Relaxed structures from a DFT study of an O vacancy holding one H in amorphous InGaZnO4 of low density (4.75 g/cm³)

They can include metastable forms and reference structures, such as a clean host or a free molecule. Learned potentials proposed many of the starting structures, and made any amorphous part.

A periodic cell (Ga24HIn24O95Zn24, charge +1), relaxed in r2SCAN:
168
Lattice="13.9776 0 0 0 13.9776 0 0 0 13.9776" pbc="T T T"
O 2.297 1.212 0.027
Zn 8.679 12.586 0.065
O 13.358 10.323 0.242
O 13.271 0.321 0.291
O 12.78 3.031 0.277
In 0.504 4.458 0.254
O 10.582 12.645 0.311
O 2.325 5.742 0.509
Zn 3.682 13.896 0.535
O 10.727 5.315 0.661
O 10.242 9.602 0.732
Ga 10.642 7.748 0.834
Ga 8.896 5.539 0.892
O 8.788 7.376 0.876
In 11.633 11.017 1.189
O 7.602 11.47 1.169
In 5.249 7.476 1.321
Zn 10.928 3.582 1.471
O 6.304 9.186 1.522
In 8.362 9.422 1.483
In 0.785 11.958 1.479
Ga 12.906 1.65 1.585
O 3.363 8.324 1.626
Ga 2.016 7.048 1.734
O 0.277 7.669 1.8
O 4.261 11.392 1.892
O 5.723 3.734 1.983
Ga 6.034 10.984 2.034
O 2.211 13.376 2.015
O 4.605 0.71 2.076
Zn 1.896 1.323 2.098
O 0.226 4.708 2.271
O 12.909 12.427 2.26
O 2.825 3.006 2.401
O 1.415 10.222 2.359
O 11.322 7.298 2.495
Ga 3.194 9.971 2.518
O 8.63 4.885 2.616
O 11.592 2.338 2.741
Ga 4.6 2.447 2.682
O 0.202 1.693 2.839
Zn 3.792 13.082 3.035
In 13.072 6.293 3.101
O 5.506 6.465 3.111
O 12.059 10.025 3.111
Zn 6.775 4.771 3.23
Ga 1.776 4.226 3.292
O 2.302 6.134 3.326
Zn 0.05 9.292 3.441
O 9 9.579 3.474
O 6.286 10.961 3.883
Ga 12.622 11.656 3.904
Ga 3.966 6.059 4.125
In 10.863 8.605 4.111
In 9.953 5.096 4.232
O 3.639 9.789 4.263
O 5.234 2.254 4.385
O 12.049 4.931 4.376
In 13.028 2.655 4.457
O 13.31 7.79 4.606
Ga 7.753 10.191 4.655
O 0.068 10.941 4.729
O 11.198 12.473 4.658
O 0.837 3.723 4.784
O 3.51 4.422 4.812
O 4.21 13.02 4.845
Zn 5.34 0.513 5.003
O 9.889 6.973 5.042
O 6.589 5.192 5.148
Zn 6.251 7.161 5.098
In 4.743 11.114 5.402
O 9.082 3.722 5.506
Zn 5.134 3.736 5.57
O 4.389 7.045 5.58
Zn 11.736 13.934 5.607
Zn 3.286 8.525 5.664
O 7.236 8.692 5.664
O 8.302 11.604 5.721
O 13.235 0.987 5.792
Zn 10.194 11.423 5.865
O 6.888 0.463 6.077
Zn 2.021 4.409 6.08
O 10.442 9.495 6.056
O 11.87 3.154 6.334
Zn 12.363 4.993 6.4
Zn 0.366 10.499 6.468
Zn 10.018 2.512 6.62
In 13.92 7.538 6.636
In 8.96 7.995 6.597
O 1.627 8.738 6.553
Ga 7.359 12.784 6.737
In 7.662 4.489 6.832
O 0.348 5.516 6.929
O 10.592 0.68 7.093
O 4.061 9.805 7.079
O 5.864 11.807 7.076
O 5.856 3.441 7.343
O 13.12 9.226 7.532
O 8.458 6.188 7.61
O 10.627 11.823 7.719
In 12.549 1.695 7.753
In 6.939 1.515 7.878
O 2.678 4.26 7.868
O 1.428 11.158 7.892
O 11.701 5.827 8.029
Ga 2.513 9.604 8.108
O 8.533 2.887 8.161
In 11.185 9.804 8.166
Ga 9.896 13.401 8.334
O 8.056 13.59 8.274
Zn 4.854 11.106 8.407
Zn 4.119 3.13 8.47
Ga 0.973 4.551 8.496
O 9.912 8.184 8.513
O 0.129 2.894 8.642
Ga 10.007 6.324 8.645
O 5.129 1.384 8.797
O 13.348 0.153 8.976
O 11.248 2.746 9.194
O 2.589 13.759 9.311
O 1.537 8.691 9.376
Zn 13.97 9.878 9.384
Ga 2.079 12.024 9.416
O 3.496 10.834 9.591
In 1.016 1.259 9.656
Ga 9.544 3.271 9.709
In 12.174 4.53 9.762
O 12.219 10.543 9.803
O 0.114 5.402 9.863
Ga 3.966 0.784 10.027
O 2.911 2.374 10.032
O 9.933 5.076 9.98
O 10.457 13.485 10.049
In 12.418 12.617 10.086
O 0.62 11.651 10.431
Zn 1.982 8.099 11.095
O 8.873 2.421 11.198
Zn 9.544 0.506 11.422
Zn 0.944 5.502 11.564
O 2.695 6.452 11.607
O 1.047 1.07 11.676
O 4.428 0.773 11.779
O 11.878 4.194 11.829
O 12.634 12.427 12.149
O 11.323 0.988 12.233
In 2.792 2.401 12.238
O 0.827 9.039 12.275
In 0.227 11.035 12.383
O 1.366 3.861 12.499
O 8.119 13.669 12.573
In 6.198 0.418 12.822
Ga 11.578 2.696 12.82
O 4.165 3.908 12.785
Ga 8.49 2.994 12.952
Ga 3.471 5.624 13.038
Zn 11.818 5.734 12.983
O 13.793 6.113 13.109
Ga 0.893 0.21 13.233
O 6.82 2.293 13.325
O 11.652 7.64 13.319
Ga 11.82 13.569 13.295
O 1.369 12.422 13.479
O 7.902 4.683 13.582
O 5.139 6.174 13.762
In 13.63 8.183 13.763
H 5.137 13.251 13.846
O 10.023 2.71 13.889
In 5.875 4.115 13.935

A periodic cell (Ga24HIn24O95Zn24, charge +1), relaxed in HSE06:
168
Lattice="13.9776 0 0 0 13.9776 0 0 0 13.9776" pbc="T T T"
O 2.305 1.206 0.018
Zn 8.687 12.573 0.067
In 0.488 4.489 0.245
O 13.337 10.307 0.223
O 13.27 0.338 0.292
O 12.773 3.043 0.27
O 10.595 12.625 0.307
O 2.313 5.763 0.484
Zn 3.69 13.901 0.533
O 10.723 5.317 0.669
O 10.232 9.604 0.747
Ga 10.642 7.754 0.83
Ga 8.9 5.541 0.896
O 8.794 7.376 0.876
In 11.641 11.001 1.185
O 7.585 11.454 1.156
In 5.23 7.47 1.315
In 8.343 9.417 1.45
Zn 10.912 3.57 1.478
O 6.293 9.173 1.48
In 0.791 11.966 1.495
Ga 12.918 1.675 1.58
Ga 2.007 7.043 1.732
O 3.362 8.317 1.67
O 0.273 7.653 1.767
O 4.254 11.379 1.89
O 5.732 3.725 1.961
Ga 6.021 10.962 2.022
O 2.212 13.374 2.021
O 4.593 0.716 2.084
Zn 1.916 1.323 2.101
O 0.22 4.732 2.257
O 1.403 10.223 2.349
O 12.913 12.4 2.254
O 2.833 3.011 2.419
O 11.334 7.328 2.492
Ga 3.178 9.975 2.532
O 8.651 4.881 2.622
Ga 4.608 2.454 2.678
O 0.217 1.71 2.825
O 11.617 2.341 2.752
Zn 3.799 13.078 3.034
In 13.065 6.306 3.106
O 5.508 6.448 3.087
O 12.037 10.027 3.124
Zn 6.786 4.763 3.217
Ga 1.757 4.226 3.276
O 2.321 6.107 3.302
O 8.945 9.587 3.445
Zn 0.044 9.302 3.458
O 6.244 10.925 3.875
Ga 12.61 11.655 3.905
Ga 3.976 6.046 4.107
In 10.78 8.632 4.062
In 9.942 5.113 4.255
O 3.58 9.857 4.29
O 5.257 2.27 4.371
O 12.021 4.979 4.384
In 13.057 2.612 4.467
O 13.421 7.76 4.595
Ga 7.72 10.192 4.65
O 0.051 10.95 4.739
O 11.193 12.471 4.657
O 0.831 3.729 4.775
O 3.525 4.431 4.832
O 4.221 13.038 4.845
Zn 5.351 0.534 5.002
O 9.834 7.004 5.004
O 6.607 5.19 5.144
Zn 6.258 7.152 5.102
In 4.729 11.142 5.415
O 4.391 7.063 5.537
Zn 5.151 3.741 5.571
O 9.113 3.76 5.561
Zn 11.687 13.94 5.621
Zn 3.307 8.549 5.666
O 7.243 8.693 5.668
O 8.272 11.626 5.682
O 13.227 0.95 5.785
Zn 10.159 11.422 5.846
O 10.431 9.495 6.028
O 6.879 0.47 6.101
Zn 2.03 4.403 6.074
O 11.915 3.133 6.32
Zn 12.369 4.984 6.401
Zn 0.398 10.498 6.47
In 13.965 7.54 6.618
In 8.961 8.005 6.593
O 1.653 8.74 6.576
Zn 10.054 2.55 6.683
Ga 7.353 12.788 6.741
In 7.659 4.5 6.845
O 0.338 5.521 6.943
O 10.602 0.683 7.124
O 4.077 9.804 7.093
O 5.864 11.808 7.08
O 5.868 3.45 7.349
O 13.126 9.208 7.512
O 8.443 6.207 7.608
In 12.579 1.675 7.746
O 10.576 11.803 7.704
In 6.936 1.522 7.888
O 2.669 4.254 7.873
O 1.445 11.15 7.916
O 11.663 5.807 8.032
Ga 2.533 9.598 8.126
In 11.198 9.807 8.135
O 8.516 2.891 8.18
Ga 9.894 13.388 8.341
O 8.058 13.593 8.27
Zn 4.901 11.056 8.427
Zn 4.122 3.146 8.495
Ga 0.958 4.512 8.484
O 9.92 8.197 8.492
O 0.185 2.824 8.591
Ga 9.985 6.336 8.647
O 5.142 1.401 8.82
O 13.345 0.144 8.999
O 11.235 2.783 9.146
O 2.605 13.742 9.34
O 1.556 8.693 9.39
Zn 0.01 9.889 9.363
Ga 2.106 12.004 9.444
O 3.525 10.823 9.607
In 1.029 1.227 9.665
Ga 9.534 3.281 9.716
In 12.128 4.554 9.768
O 12.23 10.565 9.754
O 0.091 5.325 9.862
Ga 3.978 0.784 10.038
O 9.899 5.091 9.983
O 2.917 2.361 10.052
In 12.417 12.615 10.1
O 10.461 13.47 10.052
O 0.645 11.63 10.453
Zn 2.011 8.123 11.117
O 8.886 2.426 11.206
Zn 9.543 0.495 11.428
Zn 0.946 5.483 11.551
O 2.691 6.445 11.596
O 1.048 1.071 11.681
O 4.446 0.759 11.783
O 11.834 4.188 11.822
O 12.651 12.434 12.15
In 2.788 2.403 12.242
O 11.309 0.983 12.261
O 0.85 9.045 12.305
In 0.236 11.033 12.398
O 1.379 3.863 12.525
O 8.111 13.657 12.575
In 6.21 0.423 12.815
Ga 11.562 2.697 12.828
O 4.166 3.905 12.78
Ga 8.485 3.005 12.952
Ga 3.465 5.618 13.026
Zn 11.798 5.734 12.983
O 13.774 6.109 13.08
Ga 0.893 0.213 13.238
O 6.818 2.3 13.308
O 11.651 7.645 13.32
Ga 11.83 13.563 13.303
O 1.349 12.424 13.498
O 7.896 4.686 13.592
O 5.126 6.173 13.762
In 13.627 8.177 13.75
O 10.009 2.715 13.894
In 5.871 4.117 13.923
H 5.177 13.26 13.856

A periodic cell (Ga24HIn24O95Zn24, charge +1), relaxed in r2SCAN:
168
Lattice="13.9776 0 0 0 13.9776 0 0 0 13.9776" pbc="T T T"
In 5.822 4.045 0.018
Zn 8.668 12.63 0.066
In 0.452 4.513 0.248
O 13.322 10.333 0.233
O 13.299 0.349 0.304
O 12.766 3.062 0.29
O 10.594 12.681 0.31
Zn 3.764 0.139 0.486
O 2.285 5.754 0.499
O 10.7 5.315 0.691
O 10.228 9.643 0.764
Ga 8.877 5.56 0.943
O 8.774 7.398 0.917
Ga 10.622 7.793 0.859
In 11.636 11.057 1.204
O 7.599 11.503 1.175
In 5.265 7.477 1.358
Zn 10.87 3.579 1.502
O 6.294 9.209 1.536
In 8.352 9.458 1.515
In 0.839 12.068 1.512
Ga 12.898 1.683 1.592
O 3.374 8.331 1.644
Ga 2.027 7.052 1.752
O 0.291 7.69 1.834
O 4.275 11.446 1.899
O 4.746 0.681 2.019
O 2.298 13.471 1.988
Zn 1.888 1.355 2.13
O 5.761 3.63 2.054
Ga 6.037 11.017 2.057
O 0.237 4.723 2.278
O 1.422 10.272 2.294
O 12.941 12.448 2.286
O 2.876 2.975 2.446
O 11.333 7.322 2.498
Ga 3.198 10.013 2.492
O 8.637 4.875 2.661
O 0.194 1.729 2.845
O 11.578 2.342 2.752
Ga 4.646 2.354 2.8
In 13.057 6.284 3.118
O 5.534 6.42 3.12
O 12.063 10.038 3.107
Zn 3.904 13.179 3.061
Ga 1.792 4.209 3.292
Zn 6.784 4.743 3.265
O 2.348 6.101 3.314
Zn 0.057 9.293 3.381
O 8.988 9.596 3.507
O 6.264 10.973 3.908
Ga 12.652 11.647 3.92
Ga 3.998 6.023 4.147
In 10.867 8.617 4.118
O 3.601 9.828 4.247
In 9.933 5.074 4.293
O 12.034 4.916 4.395
In 13.013 2.673 4.482
O 5.051 2.124 4.553
O 13.298 7.794 4.597
Ga 7.727 10.201 4.688
O 0.102 10.904 4.72
O 11.234 12.454 4.692
O 0.832 3.74 4.78
O 3.517 4.423 4.888
O 4.076 13.051 4.916
O 9.904 6.971 5.052
O 6.579 5.133 5.193
Zn 6.272 7.116 5.154
In 4.688 11.16 5.404
Zn 5.153 3.682 5.627
O 9.076 3.705 5.574
O 4.403 7.054 5.573
Zn 3.293 8.53 5.613
Zn 11.776 13.918 5.634
Zn 4.955 0.579 5.688
O 7.234 8.678 5.676
O 13.25 1.006 5.806
O 8.294 11.606 5.755
Zn 10.186 11.42 5.881
Zn 1.98 4.462 6.086
O 10.451 9.488 6.066
O 6.811 0.502 6.239
O 11.837 3.137 6.366
Zn 12.286 4.984 6.438
O 1.638 8.677 6.544
Zn 0.399 10.47 6.464
Zn 9.973 2.434 6.642
In 13.899 7.526 6.613
In 8.961 7.995 6.596
Ga 7.343 12.805 6.757
In 7.645 4.426 6.912
O 0.261 5.499 6.937
O 10.615 0.649 7.116
O 4.065 9.767 7.06
O 5.828 11.823 7.081
O 5.842 3.493 7.491
O 13.129 9.213 7.533
O 8.419 6.184 7.597
O 10.684 11.802 7.728
O 4.533 1.256 7.758
In 12.555 1.693 7.784
O 2.6 4.373 7.899
O 1.467 11.092 7.901
In 6.775 1.412 8.137
O 11.633 5.835 8.059
Ga 2.527 9.513 8.094
O 8.464 2.783 8.215
Zn 4.006 3.169 8.234
In 11.192 9.78 8.174
Ga 9.905 13.359 8.344
O 8.079 13.496 8.327
Zn 4.887 11.011 8.405
Ga 0.882 4.539 8.501
O 9.877 8.188 8.527
O 0.232 2.799 8.622
Ga 9.936 6.325 8.661
O 13.383 0.096 8.938
O 11.251 2.758 9.22
O 1.54 8.635 9.383
Zn 13.976 9.821 9.39
O 2.633 13.631 9.427
Ga 4.114 0.723 9.47
Ga 2.131 11.89 9.451
In 1.077 1.14 9.614
O 3.542 10.705 9.61
Ga 9.511 3.233 9.699
In 12.075 4.581 9.815
O 12.233 10.495 9.825
O 0.035 5.383 9.873
O 9.846 5.056 9.98
O 10.533 13.483 10.035
O 5.836 0.735 10.132
O 3.126 2.226 10.055
In 12.451 12.571 10.066
O 0.645 11.592 10.445
Zn 2.019 8.149 11.13
O 8.891 2.402 11.219
Zn 9.656 0.513 11.405
O 0.994 1.125 11.64
Zn 0.892 5.624 11.553
O 2.692 6.47 11.623
O 11.803 4.251 11.871
In 6.407 0.564 12.146
In 2.633 2.531 12.141
O 12.68 12.471 12.14
O 11.385 1.028 12.242
O 0.869 9.057 12.329
O 1.227 3.939 12.438
In 0.238 11.048 12.416
O 8.228 13.675 12.512
Ga 11.556 2.734 12.846
O 4.096 3.887 12.811
Ga 8.473 3.03 12.953
Zn 11.771 5.782 13.023
H 4.866 13.896 13.044
O 6.767 2.331 13.134
Ga 3.463 5.64 13.057
O 13.754 6.175 13.118
Ga 0.896 0.248 13.206
O 11.624 7.681 13.342
Ga 11.847 13.591 13.297
O 1.372 12.469 13.481
O 7.855 4.668 13.677
O 5.118 6.123 13.83
In 13.614 8.223 13.794
O 2.312 1.301 13.901
O 9.993 2.708 13.903

A periodic cell (Ga24HIn24O95Zn24, charge +1), relaxed in HSE06:
168
Lattice="13.9776 0 0 0 13.9776 0 0 0 13.9776" pbc="T T T"
In 5.818 4.048 0.004
Zn 8.677 12.621 0.065
In 0.434 4.543 0.241
O 13.292 10.301 0.201
O 13.299 0.37 0.31
O 12.755 3.078 0.284
O 10.609 12.657 0.309
Zn 3.774 0.132 0.492
O 2.272 5.776 0.475
O 10.693 5.316 0.692
O 10.221 9.632 0.779
Ga 8.876 5.556 0.941
O 8.776 7.392 0.915
Ga 10.621 7.785 0.855
In 11.644 11.032 1.194
O 7.583 11.484 1.156
In 5.245 7.472 1.347
Zn 10.845 3.567 1.508
O 6.285 9.194 1.495
In 8.335 9.449 1.478
In 0.855 12.079 1.544
Ga 12.905 1.712 1.589
Ga 2.016 7.049 1.745
O 3.371 8.325 1.678
O 0.283 7.677 1.8
O 4.271 11.432 1.896
O 4.749 0.683 2.023
O 5.768 3.624 2.03
Ga 6.028 10.993 2.042
O 2.301 13.472 2.014
Zn 1.9 1.354 2.154
O 0.233 4.746 2.264
O 1.414 10.273 2.292
O 12.948 12.412 2.274
O 2.883 2.975 2.466
O 11.34 7.339 2.498
Ga 3.187 10.014 2.506
O 8.659 4.864 2.662
O 0.2 1.75 2.836
O 11.595 2.349 2.763
Ga 4.658 2.359 2.795
In 13.05 6.293 3.123
O 5.533 6.404 3.089
O 12.042 10.034 3.117
Zn 3.922 13.173 3.063
Zn 6.793 4.741 3.248
Ga 1.777 4.211 3.277
O 2.364 6.08 3.287
Zn 0.051 9.295 3.392
O 8.936 9.598 3.474
O 6.231 10.941 3.896
Ga 12.639 11.641 3.917
Ga 4.006 6.018 4.125
In 10.784 8.639 4.069
In 9.922 5.09 4.312
O 3.561 9.879 4.27
O 12.008 4.952 4.401
O 5.071 2.144 4.545
In 13.034 2.645 4.493
O 13.406 7.762 4.583
Ga 7.702 10.202 4.68
O 0.085 10.912 4.726
O 11.232 12.454 4.686
O 0.826 3.75 4.77
O 3.53 4.44 4.901
O 4.09 13.061 4.923
O 9.852 6.997 5.016
O 6.602 5.137 5.184
Zn 6.28 7.112 5.162
In 4.684 11.177 5.414
O 4.407 7.074 5.527
Zn 5.165 3.7 5.627
O 9.107 3.746 5.631
Zn 3.31 8.552 5.62
Zn 11.733 13.925 5.642
Zn 4.964 0.601 5.677
O 7.245 8.682 5.681
O 8.274 11.631 5.707
O 13.243 0.978 5.799
Zn 10.161 11.418 5.86
O 10.442 9.486 6.035
Zn 1.987 4.46 6.08
O 6.805 0.504 6.26
O 11.88 3.121 6.356
Zn 12.292 4.978 6.439
Zn 0.424 10.473 6.464
In 13.942 7.531 6.597
In 8.967 8.004 6.595
O 1.661 8.686 6.566
Zn 10.005 2.468 6.701
Ga 7.344 12.806 6.756
In 7.64 4.444 6.926
O 0.254 5.51 6.948
O 10.625 0.652 7.142
O 4.076 9.771 7.075
O 5.844 11.806 7.078
O 5.843 3.523 7.494
O 13.134 9.196 7.514
O 8.408 6.205 7.601
O 10.637 11.78 7.71
O 4.552 1.285 7.791
In 12.58 1.675 7.776
O 2.586 4.363 7.902
O 1.469 11.089 7.93
In 6.771 1.413 8.144
O 11.601 5.812 8.063
Ga 2.544 9.52 8.111
In 11.207 9.786 8.148
O 8.435 2.79 8.236
Zn 4.019 3.198 8.274
O 8.085 13.496 8.317
Zn 4.935 10.972 8.419
Ga 9.907 13.345 8.351
Ga 0.867 4.513 8.492
O 9.893 8.2 8.508
O 0.259 2.757 8.6
Ga 9.921 6.337 8.666
O 13.379 0.095 8.967
O 11.225 2.782 9.171
O 1.564 8.647 9.399
Zn 0.02 9.842 9.369
O 2.639 13.636 9.431
Ga 4.118 0.733 9.488
Ga 2.151 11.89 9.475
In 1.078 1.125 9.632
O 3.569 10.721 9.621
Ga 9.495 3.244 9.707
In 12.042 4.583 9.811
O 12.249 10.522 9.78
O 0.013 5.322 9.872
O 9.818 5.067 9.983
O 10.536 13.463 10.04
O 5.84 0.724 10.144
O 3.135 2.222 10.09
In 12.456 12.575 10.092
O 0.674 11.583 10.476
Zn 2.048 8.168 11.148
O 8.905 2.405 11.227
Zn 9.656 0.5 11.411
Zn 0.893 5.598 11.538
O 2.687 6.46 11.611
O 1.003 1.119 11.65
O 11.767 4.236 11.857
In 6.41 0.56 12.149
In 2.63 2.53 12.157
O 12.704 12.479 12.152
O 11.37 1.019 12.273
O 0.895 9.06 12.357
In 0.255 11.043 12.437
O 1.237 3.934 12.465
O 8.217 13.666 12.513
O 4.094 3.886 12.813
Ga 11.539 2.732 12.853
Ga 8.464 3.033 12.951
Ga 3.457 5.637 13.045
Zn 11.748 5.775 13.011
H 4.888 13.867 13.022
O 6.759 2.336 13.113
O 13.733 6.167 13.087
Ga 0.897 0.245 13.217
O 11.618 7.677 13.339
Ga 11.86 13.584 13.313
O 1.356 12.467 13.515
O 7.847 4.665 13.681
O 5.107 6.126 13.824
In 13.608 8.209 13.773
O 2.33 1.282 13.893
O 9.976 2.711 13.907

A periodic cell (Ga24HIn24O95Zn24, net moment 1 μB), relaxed in r2SCAN:
168
Lattice="13.9776 0 0 0 13.9776 0 0 0 13.9776" pbc="T T T"
Zn 8.625 12.618 0.027
O 1.789 1.62 0.23
In 0.563 4.358 0.233
O 13.31 10.271 0.228
O 12.761 3.063 0.316
O 10.548 12.62 0.343
O 13.103 0.354 0.371
Zn 3.484 0.528 0.466
O 2.35 5.684 0.532
O 10.681 5.327 0.651
Ga 10.64 7.728 0.831
O 10.257 9.582 0.763
Ga 8.853 5.543 0.896
O 8.774 7.378 0.879
O 7.601 11.467 1.15
In 11.649 11.021 1.194
In 5.267 7.444 1.339
Zn 10.818 3.605 1.484
O 6.305 9.174 1.503
In 8.367 9.434 1.48
O 3.377 8.31 1.625
In 0.876 12.127 1.598
Ga 12.792 1.698 1.651
Ga 2.041 7.015 1.736
O 0.316 7.675 1.831
O 4.704 0.77 1.902
O 4.276 11.42 1.879
O 5.747 3.662 2.043
Ga 6.035 10.978 2.017
O 2.288 13.559 2.049
Zn 1.744 1.415 2.308
O 0.279 4.694 2.262
O 1.426 10.277 2.277
O 12.941 12.407 2.297
O 11.345 7.275 2.486
Ga 3.2 9.994 2.474
O 2.854 2.973 2.551
O 8.639 4.871 2.629
Ga 4.64 2.382 2.798
O 11.486 2.418 2.785
Zn 3.983 13.216 2.942
O 0.017 1.617 2.979
In 13.087 6.258 3.094
O 5.534 6.436 3.133
O 12.068 10.008 3.113
Ga 1.804 4.254 3.338
Zn 6.787 4.75 3.255
O 2.354 6.131 3.345
Zn 0.072 9.275 3.358
O 8.988 9.574 3.481
O 6.265 10.939 3.87
Ga 12.654 11.612 3.927
In 10.859 8.586 4.089
Ga 4.007 6.048 4.178
O 3.598 9.827 4.233
In 9.955 5.054 4.254
O 12.056 4.926 4.409
O 5.091 2.144 4.534
In 12.985 2.694 4.543
O 13.333 7.772 4.575
Ga 7.733 10.193 4.66
O 0.121 10.887 4.716
O 11.27 12.458 4.714
O 0.829 3.749 4.805
O 4.136 13.085 4.813
O 3.523 4.455 4.932
O 9.896 6.949 5.03
Zn 6.294 7.126 5.137
O 6.594 5.143 5.182
In 4.69 11.194 5.349
O 9.092 3.697 5.543
Zn 5.163 3.683 5.632
O 4.429 7.087 5.593
Zn 3.308 8.558 5.626
Zn 4.918 0.613 5.699
O 7.254 8.683 5.672
O 8.292 11.623 5.7
Zn 11.854 13.896 5.67
Zn 10.178 11.407 5.85
O 13.286 1.027 5.887
O 10.459 9.475 6.037
Zn 1.972 4.472 6.117
O 6.804 0.526 6.223
O 11.841 3.156 6.393
Zn 12.288 5.007 6.449
Zn 0.402 10.464 6.466
Zn 9.984 2.429 6.633
In 13.918 7.53 6.594
In 8.982 7.987 6.584
O 1.653 8.689 6.561
Ga 7.355 12.829 6.72
In 7.67 4.433 6.888
O 0.264 5.512 6.953
O 4.043 9.834 7.04
O 5.83 11.852 7.033
O 10.649 0.652 7.111
O 5.861 3.505 7.49
O 13.135 9.2 7.52
O 4.438 1.302 7.643
O 8.441 6.186 7.598
O 10.694 11.785 7.684
In 12.566 1.706 7.83
O 2.604 4.426 7.924
O 1.402 11.087 7.956
In 6.786 1.447 8.104
O 11.647 5.848 8.07
Ga 2.534 9.546 8.111
O 8.504 2.808 8.181
Zn 3.989 3.185 8.222
In 11.213 9.787 8.159
Ga 9.934 13.343 8.311
O 8.117 13.486 8.279
Zn 4.874 11.085 8.37
Ga 0.891 4.584 8.538
O 9.89 8.201 8.52
O 0.212 2.858 8.69
Ga 9.953 6.339 8.671
O 13.423 0.135 8.999
O 11.265 2.773 9.228
Ga 4.119 0.75 9.384
O 1.564 8.648 9.402
Zn 0.025 9.841 9.397
O 2.638 13.651 9.36
Ga 2.12 11.927 9.474
O 3.542 10.742 9.582
In 1.113 1.197 9.664
Ga 9.526 3.257 9.684
In 12.106 4.586 9.823
O 12.263 10.519 9.797
O 0.043 5.452 9.896
O 5.866 0.819 9.968
O 3.118 2.229 10.023
O 9.871 5.074 9.993
O 10.579 13.475 9.992
In 12.501 12.589 10.105
O 0.666 11.617 10.511
Zn 2.036 8.154 11.149
O 8.923 2.401 11.184
Zn 9.7 0.523 11.34
Zn 0.933 5.596 11.575
O 1.104 1.027 11.694
O 2.718 6.483 11.653
O 11.856 4.215 11.87
In 6.423 0.458 12.056
O 11.426 1.014 12.203
In 2.723 2.404 12.214
O 12.629 12.437 12.182
O 1.325 3.893 12.375
O 0.91 9.082 12.352
In 0.258 11.084 12.487
O 8.348 13.707 12.495
H 3.954 0.788 12.849
O 4.118 3.861 12.822
Ga 11.577 2.707 12.851
Ga 8.476 2.955 12.931
Zn 11.851 5.731 13.036
O 6.777 2.265 13.094
Ga 3.496 5.608 13.056
O 13.825 6.104 13.179
Ga 0.717 0.363 13.328
O 11.665 7.632 13.322
Ga 11.742 13.56 13.304
O 7.868 4.617 13.64
O 1.276 12.583 13.569
O 5.16 6.097 13.811
In 13.647 8.187 13.777
O 10.005 2.679 13.889
In 5.852 3.98 13.966
